Relaxed structures from a DFT study of the gas-phase addition RuO4 + H2 → RuO2(OH)2

They can include metastable forms and fragments. Learned potentials proposed many of the starting structures.

A free molecule (2 H, 4 O and 1 Ru atoms, singlet), relaxed in ωB97X-D3(BJ):
7
pbc="F F F"
Ru -0.554 0.107 0.383
O 1.015 1.044 0.698
H 1.669 0.739 0.043
O 0.448 -0.686 -0.987
H -0.073 -1.338 -1.475
O -1.691 1.112 -0.257
O -0.813 -0.978 1.595
